Relaxed crystal structures

Li20Ni6N9 (P-62m), relaxed in r2SCAN:
{"group": "P-62m", "cell": {"a": 6.387, "c": 10.847}, "sites": [["N", "3f", 0.3635, 0, 0], ["Li", "2c", "1/3", "2/3", 0], ["Li", "3f", 0.7332, 0, 0], ["Ni", "6i", 0.3547, 0, 0.1611], ["N", "6i", 0.3365, 0, 0.3258], ["Li", "3g", 0.3298, 0, 0.5], ["Li", "2e", 0, 0, 0.2644], ["Li", "4h", "1/3", "2/3", 0.2992], ["Li", "6i", 0.6747, 0, 0.3246]]}

Li6Ni2CuN3 (R-3), relaxed in PBEsol:
{"group": "R-3", "cell": {"a": 6.437, "c": 10.587}, "sites": [["N", "3a", 0, 0, 0], ["Ni", "6c", 0, 0, 0.1645], ["N", "6c", 0, 0, 0.331], ["Cu", "3b", 0, 0, 0.5], ["Li", "18f", 0.3359, 0.0043, 0.0383]]}
